Relaxed structures: I4/m Hf5Te4(110) on C2/c Bi2Ti4O11(100)

2 cells of Hf5Te4(110) on 1 of Bi2Ti4O11(100), with [001] along [010]; the film is strained by +0.7% and −0.9% in the plane and +0.2% along its normal. The learned potential PET-MAD placed the film on the substrate, for up to three pairs of terminations. DFT then relaxed up to 6 Å on each side of the interface, with the rest of the substrate held and the rest of the film rigid, and the same atoms of each slab alone.

The interface (12 Bi, 20 Hf, 66 O, 16 Te and 24 Ti atoms), relaxed in r2SCAN+rVV10:
138
Lattice="3.8013 0 0 0 14.9409 0 0 0 51.2" pbc="T T F"
O 0.897 12.089 6.631
Bi 2.529 13.514 6.745
O 0.992 0.028 7.423
O 2.89 9.566 7.852
Bi 0.699 11.033 8.443
O 2.816 12.539 8.61
O 0.941 7.75 9.032
Ti 2.821 8.238 9.113
Ti 0.943 0.494 9.185
O 2.855 0.276 9.342
O 2.841 6.326 9.938
O 0.959 2.046 10.2
O 0.952 13.799 10.176
Ti 0.947 6.221 10.455
O 2.845 9.29 10.535
Ti 2.845 13.602 10.509
O 0.912 4.558 11.213
O 2.929 11.907 11.238
Ti 0.952 2.815 11.812
O 0.939 7.163 11.951
Ti 2.844 10.309 12.07
O 2.853 14.481 12.07
O 2.848 2.563 12.247
O 0.956 10.121 12.412
O 0.937 1.188 13.25
O 2.864 8.659 13.25
Ti 2.821 0.916 13.359
Ti 0.98 8.387 13.359
Bi 3.107 5.431 13.814
Bi 0.695 12.902 13.814
O 0.98 3.974 13.904
O 2.821 11.444 13.904
O 0.902 6.822 14.584
O 2.899 14.292 14.584
O 2.803 1.829 15.154
O 0.998 9.3 15.154
O 2.881 4.677 15.835
O 0.921 12.148 15.835
Bi 1.206 3.22 15.924
Bi 2.595 10.691 15.924
Ti 2.881 0.265 16.379
Ti 0.92 7.735 16.379
O 2.838 7.463 16.488
O 0.963 14.934 16.488
O 0.942 5.995 17.358
O 2.859 13.466 17.358
O 2.848 1.547 17.738
Ti 2.851 5.801 17.723
O 0.953 9.018 17.738
Ti 0.95 13.271 17.723
O 2.763 4.129 18.514
O 1.038 11.599 18.514
Ti 2.851 2.457 19.305
O 2.848 6.71 19.29
Ti 0.95 9.927 19.305
O 0.953 14.181 19.29
O 0.942 2.263 19.669
O 2.859 9.733 19.669
O 2.838 0.794 20.54
O 0.963 8.265 20.54
Ti 0.92 0.523 20.649
Ti 2.881 7.993 20.649
Bi 1.206 5.038 21.103
Bi 2.595 12.508 21.103
O 2.881 3.58 21.193
O 0.921 11.051 21.193
O 2.803 6.428 21.874
O 0.998 13.899 21.874
O 0.902 1.436 22.443
O 2.899 8.906 22.443
O 0.98 4.284 23.124
O 2.821 11.754 23.124
Bi 3.107 2.826 23.214
Bi 0.695 10.297 23.214
Ti 2.821 7.341 23.669
Ti 0.98 14.812 23.669
O 0.938 7.088 23.835
O 2.856 14.515 23.822
O 2.84 5.669 24.717
O 0.949 13.096 24.745
O 0.938 1.076 25.048
Ti 0.954 5.444 25.091
O 2.854 8.617 25.055
Ti 2.841 12.883 25.118
O 0.821 3.664 25.519
O 2.883 11.223 25.826
Ti 0.927 2.13 26.495
Ti 2.846 9.523 26.552
O 0.941 6.322 26.816
O 2.834 13.755 26.801
O 2.828 1.809 26.943
O 0.952 9.434 27.071
Ti 2.829 0.149 27.939
O 0.928 0.633 28.01
O 0.924 3.515 28.02
Bi 2.817 4.821 27.995
O 2.852 8.144 27.971
Ti 0.952 7.721 28.086
Bi 0.926 2.279 29.808
O 2.826 3.375 29.795
O 2.83 0.089 29.905
O 0.944 7.472 29.93
Hf 0.938 7.238 31.843
Hf 2.835 14.624 31.84
Te 0.935 12.461 31.958
Te 2.838 5.087 32.08
Te 2.838 9.219 32.697
Te 0.936 1.673 32.892
Hf 0.937 4.313 34.147
Hf 2.836 11.756 34.138
Hf 2.838 6.749 34.576
Hf 0.936 14.145 34.562
Hf 0.937 9.128 34.924
Hf 2.837 1.618 35.012
Te 2.837 4.196 36.323
Te 0.936 11.656 36.327
Hf 0.937 6.27 36.987
Hf 2.837 13.741 36.987
Te 0.936 0.996 37.093
Te 2.837 8.466 37.093
Te 0.934 4.926 39.555
Te 2.835 12.397 39.555
Hf 2.833 7.118 39.667
Hf 0.933 14.589 39.667
Te 2.836 1.722 40.349
Te 0.935 9.192 40.349
Hf 2.835 4.289 41.692
Hf 0.934 11.759 41.692
Hf 0.931 6.683 42.052
Hf 2.832 14.154 42.052
Hf 0.936 1.616 42.558
Hf 2.837 9.086 42.558
Te 0.932 4.143 43.939
Te 2.833 11.613 43.939
Hf 2.832 6.263 44.246
Hf 0.931 13.734 44.246
Te 2.835 0.908 44.667
Te 0.934 8.378 44.667

The slab of C2/c Bi2Ti4O11(100) alone (12 Bi, 66 O and 24 Ti atoms), relaxed in r2SCAN+rVV10:
102
Lattice="3.8013 0 0 0 14.9409 0 0 0 38.4" pbc="T T F"
O 0.897 12.089 7.321
Bi 2.529 13.514 7.434
O 0.992 0.028 8.112
O 2.89 9.566 8.541
Bi 0.699 11.033 9.132
O 2.816 12.539 9.299
O 0.941 7.75 9.721
Ti 2.821 8.238 9.802
Ti 0.943 0.494 9.874
O 2.855 0.276 10.031
O 2.841 6.326 10.627
O 0.959 2.046 10.89
O 0.952 13.799 10.866
Ti 0.947 6.221 11.145
O 2.845 9.29 11.224
Ti 2.845 13.602 11.198
O 0.912 4.558 11.902
O 2.929 11.907 11.927
Ti 0.952 2.815 12.501
O 0.939 7.163 12.64
Ti 2.844 10.309 12.759
O 2.853 14.481 12.76
O 2.848 2.563 12.936
O 0.956 10.121 13.101
O 0.937 1.188 13.94
O 2.864 8.659 13.94
Ti 2.821 0.916 14.049
Ti 0.98 8.387 14.049
Bi 3.107 5.431 14.503
Bi 0.695 12.902 14.503
O 0.98 3.974 14.593
O 2.821 11.444 14.593
O 0.902 6.822 15.274
O 2.899 14.292 15.274
O 2.803 1.829 15.843
O 0.998 9.3 15.843
O 2.881 4.677 16.524
O 0.921 12.148 16.524
Bi 1.206 3.22 16.614
Bi 2.595 10.691 16.614
Ti 2.881 0.265 17.069
Ti 0.92 7.735 17.069
O 2.838 7.463 17.177
O 0.963 14.934 17.177
O 0.942 5.995 18.048
O 2.859 13.466 18.048
O 2.848 1.547 18.427
Ti 2.851 5.801 18.412
O 0.953 9.018 18.427
Ti 0.95 13.271 18.412
O 2.763 4.129 19.203
O 1.038 11.599 19.203
Ti 2.851 2.457 19.994
O 2.848 6.71 19.98
Ti 0.95 9.927 19.994
O 0.953 14.181 19.98
O 0.942 2.263 20.359
O 2.859 9.733 20.359
O 2.838 0.794 21.229
O 0.963 8.265 21.229
Ti 0.92 0.523 21.338
Ti 2.881 7.993 21.338
Bi 1.206 5.038 21.793
Bi 2.595 12.508 21.793
O 2.881 3.58 21.882
O 0.921 11.051 21.882
O 2.803 6.428 22.563
O 0.998 13.899 22.563
O 0.902 1.436 23.133
O 2.899 8.906 23.133
O 0.98 4.284 23.814
O 2.821 11.754 23.814
Bi 3.107 2.826 23.903
Bi 0.695 10.297 23.903
O 0.94 7.095 24.423
Ti 2.821 7.341 24.358
Ti 0.98 14.812 24.358
O 2.851 14.557 24.559
O 2.845 5.612 25.304
O 0.946 13.149 25.46
O 0.941 1.273 25.634
Ti 0.953 5.423 25.638
O 2.858 8.567 25.77
Ti 2.842 12.912 25.918
O 0.866 3.841 26.497
O 2.88 11.165 26.509
Ti 0.957 2.132 27.206
O 0.952 6.467 27.16
Ti 2.853 9.502 27.267
O 2.846 1.933 27.539
O 2.836 13.687 27.528
O 0.956 9.398 27.783
O 0.942 0.523 28.381
Ti 2.854 0.307 28.538
Ti 0.978 7.499 28.602
O 2.855 7.988 28.69
O 0.982 3.186 29.11
Bi 3.118 4.689 29.238
O 0.896 6.141 29.84
O 2.807 0.8 30.3
Bi 1.284 2.241 30.982
O 2.912 3.662 31.062

The strained slab of I4/m Hf5Te4(110) alone (20 Hf and 16 Te atoms), relaxed in r2SCAN+rVV10:
36
Lattice="3.8013 0 0 0 14.9409 0 0 0 25.92" pbc="T T F"
Te 2.831 4.985 6.635
Te 0.931 12.456 6.635
Hf 0.931 7.115 7.049
Hf 2.831 14.586 7.049
Te 0.931 1.741 7.355
Te 2.831 9.211 7.355
Hf 0.931 4.23 8.751
Hf 2.831 11.7 8.751
Hf 2.832 6.693 9.232
Hf 0.931 14.164 9.232
Hf 2.831 1.638 9.576
Hf 0.931 9.109 9.576
Te 2.831 4.174 10.93
Te 0.931 11.645 10.93
Hf 0.931 6.257 11.616
Hf 2.832 13.727 11.616
Te 0.931 0.982 11.723
Te 2.831 8.453 11.723
Te 0.929 4.913 14.185
Te 2.829 12.383 14.185
Hf 2.828 7.105 14.297
Hf 0.927 14.575 14.297
Te 2.83 1.708 14.978
Te 0.93 9.178 14.978
Hf 2.829 4.275 16.322
Hf 0.929 11.746 16.322
Hf 0.926 6.67 16.681
Hf 2.826 14.14 16.681
Hf 0.931 1.602 17.188
Hf 2.831 9.073 17.188
Te 0.926 4.129 18.569
Te 2.827 11.6 18.569
Hf 2.826 6.25 18.876
Hf 0.925 13.72 18.876
Te 2.829 0.894 19.297
Te 0.929 8.364 19.297
